Relaxed point defects in Ga4SbAs3 (P-43m)

Each is one defect in a periodic cell, named by the atoms that it adds and removes. Nearby atoms may have rearranged, and its site needn't be the most stable one. Unless it was free, the lattice is the bulk crystal's, which may come from another functional.

One interstitial As atom (As19Ga24Sb6, charge -3), relaxed in r2SCAN+rVV10:
49
Lattice="-5.7641 -5.7641 5.7641 -5.7641 5.7641 5.7641 -5.7641 0 -11.5282" pbc="T T T"
Ga -7.197 1.411 -7.252
Ga -10.007 4.252 -7.254
As -8.671 -2.535 -6.307
As -8.588 2.833 -5.793
Sb -5.869 -0.23 -5.668
Ga -9.978 -3.771 -4.554
Ga -9.968 1.423 -4.306
Ga -4.344 1.414 -4.319
Ga -12.782 4.299 -4.182
As -7.767 -3.701 -3.782
Ga -6.985 -1.486 -3.66
As -11.574 -2.818 -2.896
As -2.711 0.153 -2.927
As -5.788 2.817 -2.9
As -11.54 2.656 -2.848
As -8.675 0.036 -2.714
Ga -7.749 -4.547 -1.575
Ga -13.244 1.432 -1.588
Ga -10.238 -1.376 -1.369
Ga -3.86 -1.291 -1.393
Ga -7.253 1.523 -1.4
Ga -10.14 3.847 -1.239
As -8.81 -2.907 -0.046
Sb -5.694 -0.017 -0.024
Sb -17.112 0.093 0.055
Sb -11.744 0.129 0.182
As -8.596 2.747 0.237
Ga -7.331 -1.531 1.34
Ga -4.257 1.591 1.398
Ga -7.174 4.327 1.475
Ga -13.17 -1.523 1.652
Ga -10.088 1.528 1.72
As -5.818 -2.858 2.671
As -2.811 0.132 2.7
As -8.609 -0.058 2.867
As -5.75 2.892 2.889
As -14.88 -0.475 3.011
As -11.1 2.96 3.408
Ga -4.348 -1.367 3.834
Ga -10.055 -1.509 4.193
Ga -7.097 -4.224 4.255
Ga -7.224 1.465 4.284
Sb -11.596 0.051 5.583
As -8.624 -2.862 5.65
Sb -5.681 -0.069 5.676
As -8.429 2.955 5.851
Ga -10.053 1.525 7.086
Ga -7.269 -1.496 7.178
As -8.744 -0.069 8.489

One interstitial As atom (As19Ga24Sb6, charge +2, atomic moments summing to 0.6 μB), loosely relaxed in r2SCAN+rVV10:
49
Lattice="-5.7641 -5.7641 5.7641 -5.7641 5.7641 5.7641 -5.7641 0 -11.5282" pbc="T T T"
Ga -7.177 1.438 -7.425
As -8.836 2.683 -6.112
As -8.624 -2.866 -5.79
Sb -5.793 0.058 -5.756
Ga -10.021 -4.258 -4.314
Ga -7.28 -1.459 -4.289
Ga -13.001 -1.446 -4.288
Ga -10.068 1.508 -4.278
As -11.515 2.968 -2.959
As -11.501 -2.851 -2.946
As -5.807 -2.823 -2.87
As -8.667 0.029 -2.899
As -2.884 0.025 -2.888
As -5.665 2.797 -2.712
Ga -12.988 1.579 -1.574
Ga -9.997 -1.544 -1.534
Ga -4.274 -1.46 -1.522
Ga -10.098 4.279 -1.455
Ga -7.316 1.458 -1.434
Ga -7.203 -4.122 -1.334
Sb -11.471 0.013 -0.062
Sb -5.769 -0.019 -0.011
As -8.742 2.849 -0.006
As -8.649 -2.791 0.084
As -14.084 -0.786 0.135
Ga -1.528 -1.478 1.407
Ga -4.264 1.47 1.44
Ga -7.347 4.284 1.434
Ga -10.015 -4.257 1.481
Ga -7.25 -1.419 1.551
Ga -10.07 1.525 1.611
Ga -12.682 -1.19 2.131
As -5.908 2.799 2.712
As -2.888 -0.025 2.822
As -5.762 -2.843 2.879
As -8.68 0.003 2.929
As -14.453 0.179 3.12
Ga -4.486 4.232 3.998
Ga -7.238 -4.239 4.239
Ga -4.262 -1.479 4.261
Ga -7.288 1.503 4.268
Ga -9.974 -1.494 4.382
Sb -5.763 0.026 5.728
As -8.674 2.893 5.72
As -8.588 -2.896 5.801
Sb -11.535 -0.001 5.791
Ga -10.059 1.541 7.235
As -8.654 0.034 8.597
Sb -11.524 -0.01 11.477

One interstitial As atom (As19Ga24Sb6, charge -2, atomic moments summing to 0.6 μB), loosely relaxed in r2SCAN+rVV10:
49
Lattice="-5.7641 -5.7641 5.7641 -5.7641 5.7641 5.7641 -5.7641 0 -11.5282" pbc="T T T"
Ga -7.189 1.413 -7.27
As -8.676 -2.576 -6.253
As -8.574 2.813 -5.797
Sb -5.811 -0.158 -5.684
Ga -10.153 -3.761 -4.579
Ga -4.298 1.429 -4.285
Ga -9.989 1.459 -4.301
Ga -12.83 4.3 -4.187
As -7.934 -3.823 -3.863
Ga -7.178 -1.519 -3.914
As -11.614 -2.774 -2.878
As -2.756 0.079 -2.901
As -5.757 2.805 -2.872
As -8.687 0.035 -2.767
As -11.494 2.744 -2.841
As -5.473 -2.786 -2.531
Ga -13.156 1.451 -1.581
Ga -7.49 -4.37 -1.542
Ga -15.735 -1.518 -1.483
Ga -10.174 -1.397 -1.393
Ga -3.955 -1.382 -1.387
Ga -7.239 1.477 -1.419
Ga -10.059 3.938 -1.235
As -8.754 -2.89 -0.019
Sb -5.696 -0.029 -0.001
Sb -17.152 0.052 0.024
Sb -11.7 0.075 0.14
As -8.58 2.734 0.216
Ga -7.31 -1.511 1.403
Ga -4.266 1.587 1.408
Ga -7.188 4.287 1.513
Ga -13.101 -1.575 1.622
Ga -10.093 1.493 1.673
As -5.797 -2.857 2.742
As -2.82 0.129 2.713
As -8.62 -0.04 2.889
As -5.731 2.888 2.91
As -14.725 -0.425 2.984
Ga -4.354 -1.304 3.909
Ga -10.031 -1.518 4.217
Ga -7.137 -4.257 4.257
Ga -7.233 1.476 4.285
As -8.619 -2.872 5.674
Sb -11.567 -0.005 5.658
Sb -5.717 -0.034 5.714
As -8.47 2.925 5.854
Ga -10.062 1.524 7.139
Ga -7.31 -1.466 7.193
As -8.732 -0.024 8.532

One interstitial Sb atom (As18Ga24Sb7, charge +1), loosely relaxed in r2SCAN+rVV10:
49
Lattice="-5.7641 -5.7641 5.7641 -5.7641 5.7641 5.7641 -5.7641 0 -11.5282" pbc="T T T"
Ga -7.576 1.223 -7.032
Sb -5.737 -0.062 -5.789
As -8.725 -2.806 -5.69
As -8.813 2.825 -5.717
Ga -9.964 -4.38 -4.316
Ga -7.145 -1.554 -4.266
Ga -13.028 4.219 -4.25
Ga -10.087 1.377 -4.156
Sb -11.955 -3.255 -3.018
As -2.881 -0.062 -2.931
As -8.244 0.214 -2.931
As -11.565 2.834 -2.835
As -11.379 -0.876 -2.351
Ga -4.246 -1.562 -1.542
Ga -6.987 1.644 -1.463
Ga -10.029 4.24 -1.541
Ga -9.305 -1.257 -1.369
Ga -13.14 1.575 -1.415
As -8.583 2.884 -0.075
As -8.495 -2.987 0.048
Sb -5.73 -0.084 -0.035
Sb -11.685 0.012 0.089
Ga -9.891 1.435 1.393
Ga -10.032 -4.319 1.457
Ga -13.097 -1.633 1.476
Ga -7.174 -1.543 1.526
Ga -4.29 1.412 1.47
Ga -7.239 4.238 1.464
As -11.42 -2.812 2.783
As -8.547 0.004 2.847
As -11.451 2.761 2.824
As -5.756 2.837 2.838
As -5.793 -2.985 2.905
As -3.003 -0.151 2.896
As -14.373 -0.065 2.866
Ga -10.018 -1.424 4.151
Ga -12.933 1.404 4.232
Ga -4.314 4.247 4.223
Ga -7.296 -4.361 4.261
Ga -4.407 -1.564 4.291
Ga -7.217 1.506 4.281
As -8.816 -2.978 5.587
Sb -11.482 -0.054 5.757
Sb -5.823 -0.049 5.791
As -8.645 2.854 5.756
Sb -5.785 5.699 5.759
Ga -7.56 -1.531 7.04
Ga -10.054 1.482 7.245
As -8.701 0.009 8.647

One interstitial Sb atom (As18Ga24Sb7, charge +3), relaxed in r2SCAN+rVV10:
49
Lattice="-5.7641 -5.7641 5.7641 -5.7641 5.7641 5.7641 -5.7641 0 -11.5282" pbc="T T T"
Ga -7.256 1.463 -7.273
As -8.642 -2.851 -5.768
Sb -11.525 0.011 -5.76
Sb -5.766 0.009 -5.773
As -8.645 2.859 -5.767
Ga -10.027 1.462 -4.263
Ga -7.215 -1.484 -4.249
Ga -10.23 -4.112 -4.138
As -11.419 3.014 -2.997
As -5.737 -2.843 -2.87
As -8.628 0 -2.89
As -2.858 -0.024 -2.878
As -11.628 -2.754 -2.775
As -5.638 2.744 -2.758
Ga -12.815 1.655 -1.636
Ga -7.188 -4.215 -1.481
Ga -9.967 -1.502 -1.486
Ga -4.251 -1.48 -1.483
Ga -10.012 4.301 -1.476
Ga -7.261 1.441 -1.448
As -8.635 -2.901 0.007
Sb -14.415 -0.031 -0.007
Sb -11.407 0.035 0.017
Sb -5.764 -0.046 0.001
Sb -0.127 0.034 -0.022
As -8.648 2.877 -0.027
Ga -9.991 -4.327 1.483
Ga -7.277 -1.477 1.486
Ga -1.559 -1.499 1.483
Ga -4.264 1.438 1.451
Ga -7.281 4.28 1.451
Ga -9.998 1.565 1.559
Ga -12.785 -1.629 1.658
As -5.892 2.742 2.754
As -5.79 -2.843 2.868
As -14.387 0.043 2.909
As -8.672 -0.023 2.879
As -2.897 -0.002 2.891
Ga -4.508 4.121 4.11
Ga -7.298 -4.194 4.2
Ga -4.311 -1.486 4.25
Ga -10.011 -1.485 4.313
Ga -7.303 1.439 4.28
As -8.644 -2.886 5.792
Sb -11.528 -0.01 5.764
As -8.656 2.861 5.757
Ga -7.272 -1.465 7.239
Ga -10.101 1.545 7.248
As -8.665 0.043 8.623

One interstitial Sb atom (As18Ga24Sb7, charge -1), relaxed in r2SCAN+rVV10:
49
Lattice="-5.7641 -5.7641 5.7641 -5.7641 5.7641 5.7641 -5.7641 0 -11.5282" pbc="T T T"
Ga -7.173 1.399 -7.467
Ga -10.003 4.245 -7.23
As -8.649 -2.595 -5.96
As -8.59 2.646 -5.975
Sb -5.615 0.045 -5.882
Ga -10.186 -3.734 -4.428
Ga -7.167 -1.379 -4.34
Ga -10.032 1.496 -4.291
Ga -12.926 4.216 -4.265
As -9.196 4.583 -3.434
As -11.641 -2.642 -2.871
As -8.62 0.026 -2.904
As -2.726 0.079 -2.876
As -5.642 -2.661 -2.812
As -11.636 2.687 -2.805
As -5.657 2.742 -2.833
Ga -4.119 -1.33 -1.474
Ga -7.242 1.451 -1.457
Ga -10.081 -1.318 -1.44
Ga -13.182 1.427 -1.44
Ga -10.07 3.963 -1.346
Ga -7.129 -3.873 -1.2
Sb -5.725 0.015 0.037
As -8.687 -2.656 0.142
Sb -17.144 0.032 0.117
Sb -11.656 0.022 0.136
As -8.6 2.77 0.13
Ga -12.905 -1.928 1.375
Ga -4.257 1.601 1.421
Ga -9.921 -4.289 1.49
Ga -7.213 4.282 1.505
Ga -7.253 -1.362 1.606
Ga -10.094 1.507 1.606
Sb -13.877 1.075 2.428
As -2.831 0.054 2.66
As -5.751 -2.8 2.89
As -5.745 2.907 2.894
As -8.659 0.073 2.965
Ga -4.244 -1.277 4.087
Ga -7.119 -4.258 4.341
Ga -10.036 -1.462 4.252
Ga -7.249 1.55 4.297
As -8.619 -2.818 5.717
Sb -11.543 0.038 5.742
Sb -5.762 0.031 5.728
As -8.611 2.933 5.763
Ga -7.353 -1.348 7.229
Ga -10.079 1.567 7.232
As -8.775 0.037 8.632

One interstitial Sb atom (As18Ga24Sb7, charge -3), loosely relaxed in r2SCAN+rVV10:
49
Lattice="-5.7641 -5.7641 5.7641 -5.7641 5.7641 5.7641 -5.7641 0 -11.5282" pbc="T T T"
Ga -7.294 1.438 -7.419
Sb -5.648 0.025 -5.953
As -8.618 -2.767 -5.885
As -8.584 2.813 -5.9
Ga -10.116 -3.892 -4.353
Ga -7.166 -1.378 -4.4
Ga -10.04 1.481 -4.411
Ga -12.991 4.221 -4.296
Sb -9.067 4.7 -3.685
As -8.655 -0.012 -2.98
As -11.702 -2.686 -2.927
As -2.843 0.027 -2.919
As -11.717 2.619 -2.905
As -5.538 2.743 -2.843
As -9.063 -4.536 -2.294
Ga -7.201 1.441 -1.618
Ga -9.978 -1.529 -1.504
Ga -4.23 -1.439 -1.523
Ga -13.224 1.33 -1.513
Ga -10.154 3.91 -1.496
As -8.472 -2.855 -0.066
Sb -11.514 -0.012 -0.104
As -8.524 2.818 -0.065
Sb -17.21 0.01 0.048
Sb -5.804 -0.043 -0.019
Ga -9.891 -4.232 1.348
Ga -9.98 1.513 1.334
Ga -4.287 1.484 1.4
Ga -7.255 4.295 1.448
Ga -7.391 -1.413 1.552
Ga -12.301 -0.993 2.133
As -2.91 -0.038 2.747
As -11.345 3.027 2.693
As -5.82 2.835 2.803
As -5.819 -2.817 2.867
As -8.771 0.033 2.926
Ga -12.455 1.023 3.456
Ga -4.296 -1.441 4.188
Ga -7.317 1.485 4.215
Ga -7.194 -4.32 4.271
Ga -4.349 4.122 4.262
Ga -10.021 -1.532 4.407
Sb -5.835 -0.009 5.697
Sb -11.601 0.071 5.725
As -8.646 2.895 5.723
As -8.573 -2.908 5.781
Ga -10.14 1.575 7.203
Ga -7.399 -1.357 7.257
As -8.903 -0.018 8.606

One interstitial Sb atom (As18Ga24Sb7, charge +2, atomic moments summing to 0.6 μB), loosely relaxed in r2SCAN+rVV10:
49
Lattice="-5.7641 -5.7641 5.7641 -5.7641 5.7641 5.7641 -5.7641 0 -11.5282" pbc="T T T"
Ga -7.474 1.294 -7.086
Sb -5.741 -0.064 -5.769
As -8.739 2.856 -5.758
As -8.672 -2.811 -5.733
Ga -9.869 -4.412 -4.39
Ga -7.156 -1.565 -4.252
Ga -10.054 1.443 -4.252
Ga -4.273 1.403 -4.256
Ga -13.017 4.226 -4.259
Sb -11.691 -3.138 -2.957
As -2.873 -0.084 -2.904
As -8.433 0.065 -2.913
As -11.534 2.842 -2.865
As -11.554 -0.585 -2.539
Ga -4.253 -1.545 -1.504
Ga -7.127 1.536 -1.463
Ga -10.027 4.245 -1.532
Ga -13.111 1.573 -1.447
Ga -9.563 -1.369 -1.263
As -8.602 2.887 -0.056
Sb -5.763 -0.084 -0.016
As -8.525 -3.032 0.084
Sb -11.584 0.005 0.105
Ga -13.04 -1.637 1.479
Ga -7.206 -1.54 1.533
Ga -4.305 1.412 1.477
Ga -9.905 1.508 1.464
Ga -7.237 4.228 1.477
As -11.474 -2.906 2.835
As -5.778 -2.965 2.898
As -14.345 -0.079 2.86
As -2.944 -0.095 2.878
As -8.603 -0.023 2.862
As -11.474 2.788 2.873
As -5.764 2.824 2.851
Ga -7.266 -4.367 4.246
Ga -10.048 -1.481 4.191
Ga -12.949 1.398 4.249
Ga -4.317 4.24 4.225
Ga -4.348 -1.545 4.257
Ga -7.254 1.491 4.268
As -8.787 -3.016 5.611
Sb -5.799 -0.037 5.746
Sb -11.489 -0.062 5.773
As -8.634 2.864 5.757
Sb -5.772 5.707 5.762
Ga -7.516 -1.552 7.021
Ga -10.054 1.507 7.216
As -8.71 -0.001 8.627

One interstitial Sb atom (As18Ga24Sb7, charge -2, atomic moments summing to 0.6 μB), loosely relaxed in r2SCAN+rVV10:
49
Lattice="-5.7641 -5.7641 5.7641 -5.7641 5.7641 5.7641 -5.7641 0 -11.5282" pbc="T T T"
Ga -7.298 1.44 -7.412
As -8.632 -2.796 -5.858
Sb -5.669 0.023 -5.94
As -8.569 2.813 -5.872
Ga -7.184 -1.399 -4.394
Ga -10.041 1.473 -4.403
Ga -10.159 -3.899 -4.331
Sb -9.085 4.762 -3.698
As -8.655 -0.023 -2.974
As -11.719 -2.671 -2.908
As -2.84 0.019 -2.93
As -11.731 2.614 -2.909
As -5.535 2.729 -2.863
As -9.118 -4.538 -2.235
Ga -7.206 1.436 -1.616
Ga -9.964 -1.544 -1.493
Ga -4.227 -1.443 -1.528
Ga -13.232 1.327 -1.503
Ga -10.196 3.926 -1.516
Sb -11.479 0.021 -0.1
As -8.523 2.852 -0.103
As -8.444 -2.848 -0.05
Sb -17.238 -0.002 0.044
Sb -5.789 -0.03 -0.028
Ga -9.878 -4.245 1.333
Ga -9.949 1.546 1.325
Ga -4.279 1.484 1.409
Ga -7.246 4.297 1.436
Ga -7.347 -1.404 1.552
Ga -12.314 -1.031 2.084
As -11.348 3.013 2.692
As -2.912 -0.041 2.765
As -5.815 2.836 2.8
As -5.81 -2.828 2.864
As -8.744 0.039 2.901
Ga -12.532 1.086 3.531
Ga -4.293 -1.46 4.203
Ga -7.308 1.487 4.215
Ga -7.2 -4.314 4.256
Ga -4.339 4.124 4.271
Ga -9.977 -1.56 4.365
Sb -11.546 0.025 5.692
Sb -5.826 -0.011 5.693
As -8.644 2.896 5.713
As -8.563 -2.911 5.78
Ga -10.132 1.583 7.185
Ga -7.248 4.214 7.239
Ga -7.397 -1.342 7.251
As -8.904 -0.014 8.604

One interstitial Ga atom (As18Ga25Sb6, charge +2, atomic moments summing to 0.7 μB), relaxed in r2SCAN+rVV10:
49
Lattice="-5.7641 -5.7641 5.7641 -5.7641 5.7641 5.7641 -5.7641 0 -11.5282" pbc="T T T"
Ga -7.259 1.48 -7.258
As -8.646 -2.864 -5.764
Sb -5.77 0.012 -5.758
As -8.645 2.888 -5.765
Ga -7.233 -1.486 -4.252
Ga -10.03 1.479 -4.274
Ga -10.137 -4.175 -4.186
As -5.75 -2.855 -2.866
As -8.644 0.005 -2.885
As -2.86 -0.012 -2.876
As -11.465 2.955 -2.943
As -11.591 -2.809 -2.824
As -5.694 2.796 -2.802
Ga -12.916 1.586 -1.577
Ga -7.219 -4.236 -1.482
Ga -10.002 -1.496 -1.491
Ga -4.258 -1.477 -1.484
Ga -7.269 1.462 -1.46
Ga -10.028 4.295 -1.474
As -8.646 -2.888 0.006
Ga -14.412 -0.026 0.002
Sb -11.479 0.012 0.013
Sb -5.762 -0.018 0
Sb -0.045 0.012 -0.017
As -8.655 2.881 -0.012
Ga -10.003 -4.303 1.492
Ga -7.269 -1.476 1.482
Ga -1.524 -1.495 1.489
Ga -10.029 1.538 1.531
Ga -4.257 1.462 1.46
Ga -7.269 4.279 1.466
Ga -12.891 -1.582 1.601
As -5.833 2.797 2.799
As -5.776 -2.855 2.862
As -14.396 0.022 2.894
As -8.667 -0.011 2.876
As -2.883 0.004 2.883
Ga -7.261 -4.225 4.232
Ga -4.396 4.178 4.16
Ga -10.02 -1.487 4.296
Ga -4.293 -1.488 4.251
Ga -7.286 1.463 4.271
As -8.636 -2.883 5.774
Sb -11.527 -0.006 5.761
Sb -5.758 0.011 5.755
As -8.646 2.876 5.755
Ga -7.262 -1.469 7.236
Ga -10.07 1.526 7.246
As -8.66 0.019 8.635

One interstitial Ga atom (As36Ga49Sb12, charge +3), relaxed in r2SCAN+rVV10:
97
Lattice="5.7641 11.5282 5.7641 5.7641 5.7641 -11.5282 -5.7641 11.5282 -5.7641" pbc="T T T"
Ga 1.334 18.794 -15.799
Ga 1.433 15.664 -12.974
Ga 4.265 18.788 -12.867
Sb 0.036 17.279 -11.551
As 2.919 14.365 -11.522
As 2.843 20.188 -11.486
Sb 5.741 23.017 -11.546
Ga 4.269 10.009 -10.084
Ga 1.474 12.989 -10.062
Ga -1.478 15.771 -10.092
Ga 4.271 15.794 -10.028
Ga 1.485 18.761 -10.016
Ga 7.257 18.766 -10.028
Ga 4.279 21.547 -10.017
As 2.921 11.532 -8.69
As 0.025 14.412 -8.668
As 5.766 14.398 -8.653
As 5.764 25.89 -8.691
As 5.72 8.663 -8.61
As 8.612 11.56 -8.61
As 2.892 17.278 -8.642
As 5.771 20.149 -8.648
As 0.002 20.151 -8.638
As 2.895 23.041 -8.648
Ga 1.642 9.891 -7.423
Ga -1.473 12.984 -7.357
Ga 4.262 7.212 -7.262
Ga 4.3 13.001 -7.261
Ga 1.511 15.79 -7.27
Ga 7.269 15.783 -7.268
Ga 4.288 18.768 -7.253
Ga 1.51 21.548 -7.268
Ga 7.259 21.546 -7.276
Ga 4.278 24.527 -7.258
Ga 7.247 10.035 -7.248
Sb 0.101 11.398 -5.861
As 2.904 8.611 -5.754
Sb 5.772 11.517 -5.755
As -2.924 14.435 -5.753
As 2.9 14.4 -5.783
As 8.653 14.396 -5.764
Sb 0.032 17.29 -5.795
Sb 5.771 17.256 -5.788
As 2.89 20.15 -5.773
As 8.642 20.149 -5.783
Sb 5.774 23.03 -5.789
As 2.889 25.919 -5.789
Ga -1.421 12.962 -4.359
Ga 1.475 7.232 -4.307
Ga -1.456 9.912 -4.31
Ga 4.297 10.018 -4.28
Ga 1.593 12.97 -4.291
Ga 7.277 13.004 -4.28
Ga 4.304 15.778 -4.282
Ga 10.031 15.793 -4.281
Ga -1.513 15.948 -4.26
Ga 7.261 18.745 -4.311
Ga 1.495 18.781 -4.283
Ga 4.283 21.555 -4.306
As 2.932 5.769 -2.938
As 0.023 8.599 -2.864
As -2.881 11.539 -2.884
As 2.915 11.486 -2.86
As -0.02 14.418 -2.854
As 5.781 14.384 -2.894
As 2.919 17.289 -2.914
As 8.646 17.271 -2.897
As 5.762 20.136 -2.924
As 0.005 20.156 -2.894
As 2.871 23.024 -2.915
Ga 1.424 4.361 -1.657
Ga -1.484 7.203 -1.504
Ga 4.275 7.254 -1.487
Ga 1.505 10.011 -1.496
Ga 4.315 13.002 -1.496
Ga 7.263 15.784 -1.517
Ga -1.48 18.797 -1.487
Ga 4.304 18.763 -1.492
Ga 1.496 21.543 -1.516
Ga 1.631 15.877 -1.413
Sb 0.031 5.735 0.001
As 2.891 8.631 0.004
Sb 0.032 11.477 0.02
Sb 5.778 11.485 -0.011
As 2.911 14.36 0.006
Sb 5.778 17.257 -0.02
As 2.869 20.132 -0.031
Sb -0.015 23.009 -0.036
Ga 7.258 13.005 1.446
Ga 1.485 7.267 1.48
Ga 4.28 10.032 1.485
Ga 4.279 15.804 1.475
Ga 1.497 18.733 1.462
As 5.762 14.369 2.847
As 2.894 11.507 2.877
As 2.886 17.264 2.869
Ga 4.268 13.007 4.265

Sb in place of one Ga atom (As36Ga47Sb13, charge +2), loosely relaxed in r2SCAN+rVV10:
96
Lattice="5.7641 11.5282 5.7641 5.7641 5.7641 -11.5282 -5.7641 11.5282 -5.7641" pbc="T T T"
Ga 1.459 15.755 -12.973
Sb 0.004 11.524 -11.527
As -2.875 14.411 -11.529
As 2.901 14.393 -11.511
Sb 0.014 17.29 -11.513
As 2.894 20.178 -11.496
Ga 4.231 10.085 -10.092
Ga 1.49 13.01 -10.042
Ga -1.491 15.797 -10.045
Ga 4.277 15.805 -10.028
Ga 1.497 18.782 -10.019
Ga 4.29 21.582 -10.019
As 0.019 14.418 -8.655
As 0.004 8.648 -8.642
As 5.696 8.742 -8.554
As 2.887 11.53 -8.632
As 5.774 14.41 -8.644
As 2.894 17.289 -8.639
As 0.01 20.171 -8.64
As 5.77 20.17 -8.641
As 2.889 23.055 -8.637
As 5.774 25.918 -8.641
Ga 1.494 10.033 -7.262
Ga -1.436 12.975 -7.304
Ga 4.286 13.027 -7.254
Ga 1.508 15.8 -7.254
Ga 7.254 15.81 -7.252
Ga 4.281 18.785 -7.251
Ga 1.499 21.567 -7.253
Ga 7.247 21.582 -7.266
Ga 4.238 7.212 -7.211
Ga 7.326 10.092 -7.204
Ga 4.272 24.542 -7.243
Sb 0.007 5.76 -5.766
As 2.884 8.653 -5.754
Sb 0.024 11.526 -5.76
Sb 5.764 11.529 -5.757
As 2.896 14.407 -5.762
As 8.642 14.401 -5.763
As -2.782 14.504 -5.844
Sb 0.016 17.289 -5.773
Sb 5.768 17.288 -5.761
As 2.889 20.171 -5.765
As 8.625 20.177 -5.764
Ga 1.495 7.247 -4.285
Ga -1.435 9.991 -4.316
Ga 4.287 10.036 -4.268
Sb -4.285 12.987 -4.294
Ga 1.519 13.017 -4.277
Ga 7.258 13.016 -4.258
Ga 4.284 15.802 -4.274
Ga 1.511 18.779 -4.278
Ga 7.24 18.785 -4.274
Ga 4.286 21.56 -4.285
Ga 9.995 15.758 -4.213
Ga -1.435 15.85 -4.212
As -2.872 5.76 -2.877
As 2.905 5.768 -2.887
As 0.025 8.63 -2.87
As 2.901 11.524 -2.881
As 0.042 14.413 -2.879
As 5.772 14.409 -2.88
As -2.864 17.32 -2.872
As 2.899 17.291 -2.884
As 8.634 17.294 -2.878
As 0.01 20.167 -2.892
As 2.892 23.056 -2.901
As -2.757 11.443 -2.766
Ga 1.445 4.323 -1.545
Ga -1.49 7.256 -1.498
Ga 4.285 7.262 -1.487
Ga 1.512 10.043 -1.497
Ga 4.287 13.021 -1.492
Ga 1.521 15.817 -1.487
Ga 7.251 15.798 -1.484
Ga -1.462 18.793 -1.471
Ga 4.291 18.778 -1.498
Ga 1.557 21.525 -1.536
Ga -1.423 13.09 -1.433
Sb 0.011 5.779 0.002
As 2.895 8.646 0.001
Sb 0.019 11.506 0.01
Sb 5.776 11.525 -0.004
As 2.895 14.405 -0.002
Sb 0.016 17.281 0.004
As 2.893 20.154 0.004
Ga 1.499 7.274 1.489
Ga 4.287 10.046 1.48
Ga 1.493 13.039 1.485
Ga 7.259 13.021 1.472
Ga 4.267 15.819 1.475
Ga 1.498 18.772 1.492
As 2.882 11.52 2.872
As 5.768 14.415 2.855
Ga 4.228 13.092 4.221
Sb 5.642 11.411 5.64

One As vacancy (As35Ga48Sb12, charge +3), relaxed in r2SCAN+rVV10:
95
Lattice="5.7641 11.5282 5.7641 5.7641 5.7641 -11.5282 -5.7641 11.5282 -5.7641" pbc="T T T"
As 2.886 11.53 -14.394
Ga 4.272 13.002 -12.988
Ga 1.486 15.767 -13.047
Ga 1.897 21.874 -12.726
Sb 0.059 17.319 -11.555
Sb 5.7 5.802 -11.482
As 2.886 14.415 -11.522
As 2.971 20.13 -11.483
Ga 3.892 10.343 -10.344
Ga 1.437 13.069 -10.069
Ga -1.506 15.828 -10.062
Ga 4.274 15.825 -10.054
Ga 7.263 13.068 -10.013
Ga 1.491 18.809 -10.003
Ga 4.323 21.602 -9.998
As 5.776 14.447 -8.651
As 0.002 14.461 -8.659
As 2.894 17.298 -8.652
As -2.888 11.549 -8.631
As 2.805 11.582 -8.609
As 0.008 20.169 -8.619
As 5.765 20.155 -8.646
As 2.873 23.055 -8.649
As 5.76 25.917 -8.643
Ga 1.42 10.031 -7.274
Ga -1.439 13.014 -7.296
Ga 4.291 13.066 -7.291
Ga 1.511 15.823 -7.26
Ga 7.272 15.827 -7.252
Ga 7.199 21.6 -7.292
Ga 4.253 24.55 -7.254
Ga 4.265 18.796 -7.249
Ga 1.495 21.579 -7.243
Ga 3.893 6.952 -6.97
Sb 5.711 11.491 -5.808
As 2.893 14.408 -5.778
As 8.645 14.41 -5.766
As -2.801 14.457 -5.798
Sb 0.04 17.311 -5.762
Sb 5.746 17.279 -5.781
As 8.563 20.134 -5.807
As 2.881 20.18 -5.76
Sb 5.738 23.063 -5.761
As -2.889 8.658 -5.747
As 2.806 8.684 -5.724
Sb 0.011 11.538 -5.749
Ga -3.892 12.726 -4.552
Ga -1.436 9.989 -4.283
Ga 1.529 13.01 -4.286
Ga 7.252 12.999 -4.301
Ga -1.396 15.803 -4.267
Ga 4.268 15.806 -4.281
Ga 1.508 18.806 -4.259
Ga 7.164 18.797 -4.272
Ga 4.242 21.59 -4.275
Ga 1.447 7.212 -4.245
Ga 4.289 10.006 -4.244
Ga 10.031 15.767 -4.244
As 2.894 5.765 -2.873
As 2.898 11.511 -2.886
As 0.06 14.406 -2.884
As 5.738 14.372 -2.914
As 8.549 17.245 -2.927
As 2.888 17.292 -2.884
As -2.775 17.351 -2.924
As 0.028 20.218 -2.873
As 5.714 20.18 -2.882
As 0.014 8.618 -2.842
As -2.788 11.485 -2.826
Ga 1.488 4.245 -1.534
Ga 4.282 7.247 -1.472
Ga 1.515 10.033 -1.49
Ga -1.392 13.03 -1.489
Ga 4.273 13.007 -1.487
Ga 7.182 15.749 -1.483
Ga 1.521 15.814 -1.484
Ga -1.419 18.842 -1.46
Ga 4.247 18.787 -1.479
Ga 1.495 21.608 -1.459
Sb 0.074 5.739 0.032
As 2.9 8.642 0.009
Sb 0.04 11.514 0.013
Sb 5.77 11.531 0.002
As 2.892 14.403 -0.001
As 8.64 14.417 -0.007
Sb 0.027 17.292 0.004
Sb 5.734 17.283 -0.004
Ga 4.282 10.056 1.491
Ga 1.507 13.03 1.491
Ga 7.258 13.023 1.481
Ga 4.252 15.81 1.49
Ga 1.501 18.785 1.496
As 2.894 11.533 2.884
As 5.762 14.412 2.86
Ga 4.279 13.049 4.239
